Relaxed structures from a DFT study of Ru(C6H6)(chd) adsorbed on Ru(0001) precovered with 7.5 H per nm²

They can include metastable forms and reference structures, such as a clean host or a free molecule. Learned potentials proposed many of the starting structures, and made any amorphous part.

A slab (C12H26Ru101), relaxed in rev-vdW-DF2 with the first 50 atoms held:
139
Lattice="13.5531 0 0 -6.7765 11.7373 0 0 0 27.5" pbc="T T F"
Ru 0 1.565 6
Ru 2.711 1.565 6
Ru 5.421 1.565 6
Ru 8.132 1.565 6
Ru 10.842 1.565 6
Ru -1.355 3.912 6
Ru 1.355 3.912 6
Ru 4.066 3.912 6
Ru 6.777 3.912 6
Ru 9.487 3.912 6
Ru -2.711 6.26 6
Ru 0 6.26 6
Ru 2.711 6.26 6
Ru 5.421 6.26 6
Ru 8.132 6.26 6
Ru -4.066 8.607 6
Ru -1.355 8.607 6
Ru 1.355 8.607 6
Ru 4.066 8.607 6
Ru 6.776 8.607 6
Ru -5.421 10.955 6
Ru -2.711 10.955 6
Ru 0 10.955 6
Ru 2.711 10.955 6
Ru 5.421 10.955 6
Ru 1.355 0.782 8.138
Ru 4.066 0.782 8.138
Ru 6.777 0.782 8.138
Ru 9.487 0.782 8.138
Ru 12.198 0.782 8.138
Ru 0 3.13 8.138
Ru 2.711 3.13 8.138
Ru 5.421 3.13 8.138
Ru 8.132 3.13 8.138
Ru 10.843 3.13 8.138
Ru -1.355 5.477 8.138
Ru 1.355 5.477 8.138
Ru 4.066 5.477 8.138
Ru 6.777 5.477 8.138
Ru 9.487 5.477 8.138
Ru -2.711 7.825 8.138
Ru 0 7.825 8.138
Ru 2.711 7.825 8.138
Ru 5.421 7.825 8.138
Ru 8.132 7.825 8.138
Ru -4.066 10.172 8.138
Ru -1.355 10.172 8.138
Ru 1.355 10.172 8.138
Ru 4.066 10.172 8.138
Ru 6.777 10.172 8.138
Ru -1.352 3.915 10.249
Ru -0.002 1.566 10.268
Ru 2.71 1.568 10.27
Ru 5.422 1.565 10.27
Ru 8.135 1.566 10.277
Ru 10.849 1.564 10.266
Ru 1.358 3.907 10.265
Ru 4.063 3.91 10.272
Ru 6.779 3.914 10.268
Ru 9.494 3.915 10.275
Ru -2.711 6.26 10.265
Ru 0.001 6.257 10.259
Ru 2.711 6.258 10.265
Ru 5.425 6.257 10.262
Ru 8.14 6.265 10.261
Ru -4.069 8.598 10.261
Ru -1.352 8.608 10.267
Ru 1.36 8.604 10.274
Ru 4.066 8.605 10.272
Ru 6.777 8.607 10.273
Ru -5.418 10.95 10.264
Ru -2.715 10.954 10.268
Ru 0.002 10.955 10.276
Ru 2.713 10.952 10.264
Ru 5.429 10.956 10.261
Ru 12.2 0.762 12.332
Ru -0.03 3.13 12.345
Ru 10.874 3.103 12.333
Ru -1.329 5.446 12.304
Ru 6.763 5.486 12.319
Ru 5.399 7.834 12.317
Ru -4.073 10.176 12.326
Ru -1.341 10.167 12.35
Ru 4.105 10.172 12.346
Ru 6.742 10.187 12.317
Ru 1.317 0.76 12.371
Ru 4.065 0.762 12.394
Ru 6.791 0.781 12.4
Ru 9.526 0.776 12.368
Ru 2.697 3.137 12.398
Ru 5.439 3.137 12.395
Ru 8.145 3.123 12.353
Ru 1.341 5.484 12.364
Ru 4.086 5.515 12.371
Ru 9.494 5.453 12.401
Ru -2.683 7.831 12.375
Ru 0.005 7.818 12.351
Ru 2.755 7.819 12.377
Ru 8.09 7.847 12.407
Ru 1.382 10.18 12.396
H 1.3 2.339 13.417
H 4.064 2.346 13.417
H 6.786 2.369 13.44
H 9.55 2.371 13.43
H 2.693 4.717 13.414
H 5.437 4.731 13.435
H 1.323 7.011 13.426
H -0.034 9.357 13.427
H 2.758 9.392 13.426
H -4.099 11.711 13.428
H -1.37 11.719 13.433
H 1.385 11.728 13.436
C -3.318 5.841 14.571
C 8.779 5.794 14.562
C -2.625 7.136 14.608
C 8.019 7.056 14.597
C 8.706 8.347 14.574
C -3.387 8.375 14.651
H -2.757 4.95 14.858
H 8.271 4.877 14.864
H 6.968 7.019 14.883
H -1.568 7.153 14.88
H 8.155 9.243 14.867
H -2.879 9.312 14.883
Ru -4.08 7.083 16.334
H -1.772 6.264 17.741
H 7.047 6.826 17.774
C -2.838 6.402 17.954
C 8.119 6.71 17.973
H 10.312 4.303 18.142
H 8.015 4.577 18.173
C -3.274 7.75 18.187
C 8.86 7.918 18.197
H -2.597 8.606 18.227
H 8.404 8.91 18.245
C 10.041 5.238 18.658
C 8.511 5.422 18.674
H 10.441 5.146 19.684
H 8.124 5.434 19.71

A slab (C12H26Ru101), relaxed in rev-vdW-DF2 with the first 50 atoms held:
139
Lattice="13.5531 0 0 -6.7765 11.7373 0 0 0 27.5" pbc="T T F"
Ru 0 1.565 6
Ru 2.711 1.565 6
Ru 5.421 1.565 6
Ru 8.132 1.565 6
Ru 10.842 1.565 6
Ru -1.355 3.912 6
Ru 1.355 3.912 6
Ru 4.066 3.912 6
Ru 6.777 3.912 6
Ru 9.487 3.912 6
Ru -2.711 6.26 6
Ru 0 6.26 6
Ru 2.711 6.26 6
Ru 5.421 6.26 6
Ru 8.132 6.26 6
Ru -4.066 8.607 6
Ru -1.355 8.607 6
Ru 1.355 8.607 6
Ru 4.066 8.607 6
Ru 6.776 8.607 6
Ru -5.421 10.955 6
Ru -2.711 10.955 6
Ru 0 10.955 6
Ru 2.711 10.955 6
Ru 5.421 10.955 6
Ru 1.355 0.782 8.138
Ru 4.066 0.782 8.138
Ru 6.777 0.782 8.138
Ru 9.487 0.782 8.138
Ru 12.198 0.782 8.138
Ru 0 3.13 8.138
Ru 2.711 3.13 8.138
Ru 5.421 3.13 8.138
Ru 8.132 3.13 8.138
Ru 10.843 3.13 8.138
Ru -1.355 5.477 8.138
Ru 1.355 5.477 8.138
Ru 4.066 5.477 8.138
Ru 6.777 5.477 8.138
Ru 9.487 5.477 8.138
Ru -2.711 7.825 8.138
Ru 0 7.825 8.138
Ru 2.711 7.825 8.138
Ru 5.421 7.825 8.138
Ru 8.132 7.825 8.138
Ru -4.066 10.172 8.138
Ru -1.355 10.172 8.138
Ru 1.355 10.172 8.138
Ru 4.066 10.172 8.138
Ru 6.777 10.172 8.138
Ru 0.002 1.562 10.247
Ru 2.71 1.562 10.259
Ru 5.427 1.56 10.25
Ru 8.132 1.563 10.26
Ru 10.836 1.565 10.265
Ru -1.351 3.91 10.264
Ru 1.355 3.91 10.277
Ru 4.069 3.906 10.276
Ru 6.782 3.904 10.273
Ru 9.482 3.917 10.262
Ru -2.714 6.265 10.273
Ru -0.003 6.256 10.272
Ru 2.71 6.258 10.251
Ru 5.431 6.259 10.275
Ru 8.143 6.253 10.271
Ru -4.065 8.61 10.25
Ru -1.357 8.606 10.274
Ru 1.361 8.606 10.265
Ru 4.059 8.603 10.255
Ru 6.777 8.609 10.275
Ru -5.42 10.955 10.279
Ru -2.712 10.958 10.266
Ru -0.003 10.955 10.274
Ru 2.716 10.957 10.278
Ru 5.428 10.957 10.27
Ru 9.461 0.749 12.333
Ru 6.774 0.778 12.333
Ru 0.022 3.104 12.34
Ru 5.4 3.107 12.337
Ru 10.847 3.128 12.34
Ru 2.722 7.804 12.341
Ru 5.399 7.844 12.345
Ru -2.722 7.858 12.341
Ru 1.354 0.824 12.37
Ru 4.065 0.811 12.368
Ru 12.215 0.788 12.358
Ru 2.708 3.109 12.351
Ru 8.118 3.105 12.396
Ru -1.325 5.491 12.351
Ru 1.371 5.489 12.366
Ru 4.06 5.481 12.364
Ru 6.75 5.489 12.35
Ru 9.49 5.493 12.387
Ru 0.012 7.825 12.367
Ru 8.138 7.843 12.359
Ru -4.038 10.144 12.371
Ru 4.078 10.144 12.37
Ru -1.358 10.167 12.372
Ru 1.356 10.17 12.371
Ru 6.759 10.158 12.375
H -0.021 0.037 13.426
H 2.724 0.031 13.405
H 5.419 0.034 13.422
H 0.009 4.671 13.409
H 2.713 4.727 13.43
H 5.402 4.678 13.41
H -1.367 7.06 13.41
H 6.777 7.063 13.402
H -5.395 9.361 13.438
H 0.01 9.393 13.432
H 2.734 9.372 13.423
H 4.083 11.734 13.397
C 9.243 2.528 14.547
C 10.55 3.185 14.563
C 10.571 4.641 14.603
H 9.203 1.448 14.726
C 8.004 3.291 14.657
C 9.345 5.422 14.684
H 11.443 2.615 14.834
H -2.03 5.146 14.782
H 7.091 2.762 14.938
C 8.103 4.712 14.946
H 9.418 6.474 14.966
H 7.192 5.283 15.144
Ru 9.396 3.892 16.414
H 8.627 1.558 17.812
H -2.533 5.699 17.853
C 9.155 2.494 18.023
C 10.472 4.771 18.046
H 11.081 1.569 18.211
C 8.342 3.656 18.246
H -1.315 3.571 18.255
H 7.25 3.632 18.266
C 9.057 4.893 18.256
H 8.531 5.85 18.285
C 10.492 2.343 18.727
C 11.261 3.68 18.748
H 10.325 1.966 19.753
H -2.078 3.995 19.786

A slab (C12H26Ru101), relaxed in rev-vdW-DF2 with the first 50 atoms held:
139
Lattice="13.5531 0 0 -6.7765 11.7373 0 0 0 27.5" pbc="T T F"
Ru 0 1.565 6
Ru 2.711 1.565 6
Ru 5.421 1.565 6
Ru 8.132 1.565 6
Ru 10.842 1.565 6
Ru -1.355 3.912 6
Ru 1.355 3.912 6
Ru 4.066 3.912 6
Ru 6.777 3.912 6
Ru 9.487 3.912 6
Ru -2.711 6.26 6
Ru 0 6.26 6
Ru 2.711 6.26 6
Ru 5.421 6.26 6
Ru 8.132 6.26 6
Ru -4.066 8.607 6
Ru -1.355 8.607 6
Ru 1.355 8.607 6
Ru 4.066 8.607 6
Ru 6.776 8.607 6
Ru -5.421 10.955 6
Ru -2.711 10.955 6
Ru 0 10.955 6
Ru 2.711 10.955 6
Ru 5.421 10.955 6
Ru 1.355 0.782 8.138
Ru 4.066 0.782 8.138
Ru 6.777 0.782 8.138
Ru 9.487 0.782 8.138
Ru 12.198 0.782 8.138
Ru 0 3.13 8.138
Ru 2.711 3.13 8.138
Ru 5.421 3.13 8.138
Ru 8.132 3.13 8.138
Ru 10.843 3.13 8.138
Ru -1.355 5.477 8.138
Ru 1.355 5.477 8.138
Ru 4.066 5.477 8.138
Ru 6.777 5.477 8.138
Ru 9.487 5.477 8.138
Ru -2.711 7.825 8.138
Ru 0 7.825 8.138
Ru 2.711 7.825 8.138
Ru 5.421 7.825 8.138
Ru 8.132 7.825 8.138
Ru -4.066 10.172 8.138
Ru -1.355 10.172 8.138
Ru 1.355 10.172 8.138
Ru 4.066 10.172 8.138
Ru 6.777 10.172 8.138
Ru -1.353 3.917 10.247
Ru -0.002 1.568 10.264
Ru 2.709 1.566 10.272
Ru 5.42 1.565 10.269
Ru 8.135 1.566 10.281
Ru 10.848 1.567 10.264
Ru 1.358 3.909 10.265
Ru 4.063 3.911 10.267
Ru 6.777 3.914 10.263
Ru 9.493 3.916 10.274
Ru -2.709 6.259 10.263
Ru 0.001 6.257 10.263
Ru 2.713 6.255 10.269
Ru 5.425 6.258 10.26
Ru 8.136 6.262 10.266
Ru -4.067 8.596 10.26
Ru -1.353 8.607 10.27
Ru 1.358 8.602 10.27
Ru 4.065 8.603 10.269
Ru 6.777 8.606 10.27
Ru -5.416 10.95 10.262
Ru -2.714 10.954 10.268
Ru 0.001 10.955 10.279
Ru 2.711 10.951 10.262
Ru 5.43 10.954 10.262
Ru -0.031 3.128 12.341
Ru 10.876 3.1 12.329
Ru -1.328 5.447 12.306
Ru 6.744 5.469 12.307
Ru 5.4 7.806 12.314
Ru -4.081 10.176 12.322
Ru 6.76 10.18 12.339
Ru 1.333 0.771 12.364
Ru 4.069 0.758 12.396
Ru 6.788 0.783 12.4
Ru 9.509 0.786 12.361
Ru 12.2 0.776 12.354
Ru 2.715 3.149 12.399
Ru 8.13 3.135 12.355
Ru 5.436 3.158 12.369
Ru 1.342 5.485 12.368
Ru 4.106 5.498 12.353
Ru 9.493 5.454 12.404
Ru -2.682 7.833 12.388
Ru 0.006 7.819 12.352
Ru 2.755 7.819 12.373
Ru 8.094 7.84 12.393
Ru -1.339 10.169 12.35
Ru 1.384 10.178 12.393
Ru 4.089 10.167 12.366
H 1.31 2.346 13.41
H 4.067 2.363 13.412
H 6.782 2.403 13.439
H 9.54 2.376 13.424
H 2.712 4.709 13.418
H 1.327 7.011 13.427
H -0.033 9.359 13.428
H 2.757 9.387 13.442
H -4.097 11.716 13.429
H -1.372 11.722 13.44
H 1.381 11.732 13.435
H 5.439 10.94 13.456
C -3.328 5.805 14.566
C 8.767 5.806 14.569
C -2.607 7.086 14.605
C 8.037 7.083 14.605
C -4.792 8.348 14.621
C -3.331 8.353 14.585
H -2.792 4.9 14.858
H 8.234 4.901 14.866
H -1.549 7.081 14.872
H 6.984 7.069 14.89
H -5.321 9.266 14.881
H -2.802 9.269 14.852
Ru -4.048 7.071 16.332
H -1.613 6.734 17.728
H 7.197 6.286 17.766
C -2.683 6.642 17.944
C 8.269 6.396 17.964
H 8.629 4.286 18.105
H 10.932 4.504 18.123
C 8.74 7.728 18.209
C -3.391 7.865 18.196
H 8.083 8.599 18.272
H -2.91 8.844 18.253
C 8.926 5.204 18.636
C 10.459 5.356 18.637
H 8.537 5.1 19.666
H -2.695 5.349 19.668

A slab (C12H26Ru101), relaxed in rev-vdW-DF2 with the first 50 atoms held:
139
Lattice="13.5531 0 0 -6.7765 11.7373 0 0 0 27.5" pbc="T T F"
Ru 0 1.565 6
Ru 2.711 1.565 6
Ru 5.421 1.565 6
Ru 8.132 1.565 6
Ru 10.842 1.565 6
Ru -1.355 3.912 6
Ru 1.355 3.912 6
Ru 4.066 3.912 6
Ru 6.777 3.912 6
Ru 9.487 3.912 6
Ru -2.711 6.26 6
Ru 0 6.26 6
Ru 2.711 6.26 6
Ru 5.421 6.26 6
Ru 8.132 6.26 6
Ru -4.066 8.607 6
Ru -1.355 8.607 6
Ru 1.355 8.607 6
Ru 4.066 8.607 6
Ru 6.776 8.607 6
Ru -5.421 10.955 6
Ru -2.711 10.955 6
Ru 0 10.955 6
Ru 2.711 10.955 6
Ru 5.421 10.955 6
Ru 1.355 0.782 8.138
Ru 4.066 0.782 8.138
Ru 6.777 0.782 8.138
Ru 9.487 0.782 8.138
Ru 12.198 0.782 8.138
Ru 0 3.13 8.138
Ru 2.711 3.13 8.138
Ru 5.421 3.13 8.138
Ru 8.132 3.13 8.138
Ru 10.843 3.13 8.138
Ru -1.355 5.477 8.138
Ru 1.355 5.477 8.138
Ru 4.066 5.477 8.138
Ru 6.777 5.477 8.138
Ru 9.487 5.477 8.138
Ru -2.711 7.825 8.138
Ru 0 7.825 8.138
Ru 2.711 7.825 8.138
Ru 5.421 7.825 8.138
Ru 8.132 7.825 8.138
Ru -4.066 10.172 8.138
Ru -1.355 10.172 8.138
Ru 1.355 10.172 8.138
Ru 4.066 10.172 8.138
Ru 6.777 10.172 8.138
Ru -0.002 1.564 10.271
Ru 2.711 1.566 10.271
Ru 5.42 1.563 10.269
Ru 8.134 1.565 10.274
Ru 10.848 1.563 10.271
Ru -1.353 3.912 10.258
Ru 1.361 3.908 10.262
Ru 4.062 3.911 10.27
Ru 6.778 3.913 10.266
Ru 9.487 3.914 10.271
Ru -2.712 6.261 10.264
Ru 0 6.262 10.264
Ru 2.71 6.256 10.264
Ru 5.423 6.258 10.263
Ru 8.139 6.265 10.26
Ru -4.067 8.595 10.262
Ru -1.353 8.608 10.262
Ru 1.36 8.602 10.27
Ru 4.067 8.606 10.271
Ru 6.776 8.607 10.274
Ru -2.71 10.95 10.271
Ru -5.417 10.95 10.265
Ru 0 10.954 10.271
Ru 2.713 10.953 10.264
Ru 5.428 10.954 10.259
Ru -1.329 5.457 12.304
Ru 6.761 5.483 12.32
Ru 0.007 7.841 12.332
Ru 5.399 7.835 12.319
Ru -4.077 10.174 12.324
Ru -1.32 10.155 12.331
Ru 4.097 10.178 12.346
Ru 6.745 10.188 12.316
Ru 12.198 0.74 12.353
Ru 1.331 0.75 12.369
Ru 4.062 0.759 12.396
Ru 6.788 0.758 12.4
Ru 9.515 0.764 12.367
Ru -0.011 3.136 12.367
Ru 2.7 3.136 12.397
Ru 5.439 3.135 12.393
Ru 8.139 3.118 12.351
Ru 10.851 3.11 12.353
Ru 1.329 5.484 12.368
Ru 4.085 5.515 12.37
Ru 9.492 5.453 12.399
Ru -2.67 7.835 12.385
Ru 2.737 7.826 12.376
Ru 8.091 7.846 12.405
Ru 1.36 10.166 12.369
H 1.329 2.349 13.416
H 4.069 2.345 13.418
H -1.357 2.371 13.425
H 6.782 2.363 13.432
H 9.515 2.384 13.43
H 2.692 4.721 13.409
H 5.436 4.733 13.435
H 1.327 7.035 13.423
H 2.741 9.38 13.42
H -4.095 11.703 13.437
H -1.354 11.706 13.434
H 1.367 11.71 13.435
C -3.327 5.82 14.564
C 8.768 5.808 14.56
C -2.604 7.1 14.596
C 8.036 7.086 14.6
C -4.801 8.36 14.571
C -3.338 8.36 14.617
H -2.788 4.917 14.857
H 8.241 4.902 14.861
H -1.55 7.094 14.878
H 6.985 7.072 14.893
H -5.33 9.269 14.863
H -2.813 9.283 14.872
Ru -4.058 7.08 16.327
H -1.746 6.252 17.723
H 7.072 6.787 17.759
C -2.814 6.381 17.938
C 8.144 6.675 17.958
H 10.342 4.279 18.079
H 8.044 4.539 18.141
C -3.256 7.723 18.191
C 8.878 7.885 18.2
H -2.583 8.581 18.245
H 8.416 8.873 18.263
C 10.071 5.201 18.618
C 8.542 5.382 18.645
H 10.476 5.085 19.641
H 8.162 5.385 19.684

A slab (C12H26Ru101), relaxed in rev-vdW-DF2 with the first 50 atoms held:
139
Lattice="13.5531 0 0 -6.7765 11.7373 0 0 0 27.5" pbc="T T F"
Ru 0 1.565 6
Ru 2.711 1.565 6
Ru 5.421 1.565 6
Ru 8.132 1.565 6
Ru 10.842 1.565 6
Ru -1.355 3.912 6
Ru 1.355 3.912 6
Ru 4.066 3.912 6
Ru 6.777 3.912 6
Ru 9.487 3.912 6
Ru -2.711 6.26 6
Ru 0 6.26 6
Ru 2.711 6.26 6
Ru 5.421 6.26 6
Ru 8.132 6.26 6
Ru -4.066 8.607 6
Ru -1.355 8.607 6
Ru 1.355 8.607 6
Ru 4.066 8.607 6
Ru 6.776 8.607 6
Ru -5.421 10.955 6
Ru -2.711 10.955 6
Ru 0 10.955 6
Ru 2.711 10.955 6
Ru 5.421 10.955 6
Ru 1.355 0.782 8.138
Ru 4.066 0.782 8.138
Ru 6.777 0.782 8.138
Ru 9.487 0.782 8.138
Ru 12.198 0.782 8.138
Ru 0 3.13 8.138
Ru 2.711 3.13 8.138
Ru 5.421 3.13 8.138
Ru 8.132 3.13 8.138
Ru 10.843 3.13 8.138
Ru -1.355 5.477 8.138
Ru 1.355 5.477 8.138
Ru 4.066 5.477 8.138
Ru 6.777 5.477 8.138
Ru 9.487 5.477 8.138
Ru -2.711 7.825 8.138
Ru 0 7.825 8.138
Ru 2.711 7.825 8.138
Ru 5.421 7.825 8.138
Ru 8.132 7.825 8.138
Ru -4.066 10.172 8.138
Ru -1.355 10.172 8.138
Ru 1.355 10.172 8.138
Ru 4.066 10.172 8.138
Ru 6.777 10.172 8.138
Ru 5.417 6.255 10.25
Ru 4.074 8.601 10.248
Ru 0.007 1.566 10.251
Ru 2.71 1.562 10.27
Ru 5.423 1.559 10.274
Ru 8.132 1.565 10.283
Ru 10.835 1.561 10.28
Ru -1.366 3.917 10.27
Ru 1.354 3.911 10.251
Ru 4.07 3.913 10.278
Ru 6.786 3.91 10.28
Ru 9.479 3.903 10.277
Ru -2.703 6.267 10.253
Ru 0.003 6.254 10.256
Ru 2.704 6.263 10.261
Ru 8.135 6.262 10.268
Ru -4.064 8.607 10.27
Ru -1.353 8.612 10.265
Ru 1.358 8.613 10.286
Ru 6.773 8.607 10.261
Ru -5.422 10.955 10.252
Ru -2.709 10.952 10.25
Ru 0.008 10.963 10.268
Ru 2.71 10.957 10.268
Ru 5.42 10.953 10.267
Ru 4.059 0.76 12.334
Ru 12.227 0.782 12.327
Ru 5.38 3.138 12.345
Ru 10.883 3.148 12.343
Ru -1.355 5.482 12.349
Ru 1.381 5.472 12.335
Ru 4.052 5.501 12.341
Ru 2.732 7.821 12.346
Ru 5.436 7.812 12.336
Ru 8.114 7.828 12.345
Ru 1.372 10.138 12.33
Ru 1.339 0.77 12.366
Ru 6.764 0.782 12.412
Ru 9.495 0.786 12.441
Ru -0.01 3.13 12.36
Ru 2.688 3.135 12.359
Ru 8.139 3.127 12.418
Ru 6.753 5.529 12.357
Ru 9.495 5.503 12.355
Ru -2.707 7.812 12.363
Ru 0.004 7.797 12.366
Ru 4.08 10.132 12.354
Ru -4.067 10.191 12.366
Ru -1.377 10.176 12.352
Ru 6.798 10.164 12.369
H 4.02 2.336 13.4
H 1.323 2.374 13.442
H 5.406 4.75 13.415
H 8.141 4.843 13.364
H -4.032 7.029 13.433
H 1.37 7.015 13.424
H 5.418 9.344 13.431
H -2.705 9.414 13.429
H -0.02 9.356 13.391
H 4.203 11.646 13.352
H -1.342 3.929 13.46
H -5.424 10.946 13.468
C 8.69 0.193 14.718
C 7.233 0.294 14.652
C 9.524 1.383 14.739
C 6.625 1.606 14.678
C 7.456 2.802 14.753
H 5.563 1.697 14.896
C 8.892 2.682 14.852
H 2.364 10.955 14.912
H -0.144 11.151 14.878
H 10.575 1.294 15.007
H 9.504 3.564 15.048
H 6.977 3.751 14.989
Ru 8.015 1.44 16.46
H 6.122 2.99 17.878
H 2.217 10.92 17.871
C 8.35 0.045 18.078
C 6.774 2.133 18.081
H 5.166 0.72 18.193
H -0.218 10.61 18.225
C 9.014 1.289 18.342
C 8.153 2.428 18.345
H 10.099 1.394 18.412
H 8.551 3.443 18.416
C 6.095 0.946 18.738
C 0.251 11.457 18.748
H 5.788 1.219 19.765
H 0.438 11.112 19.782
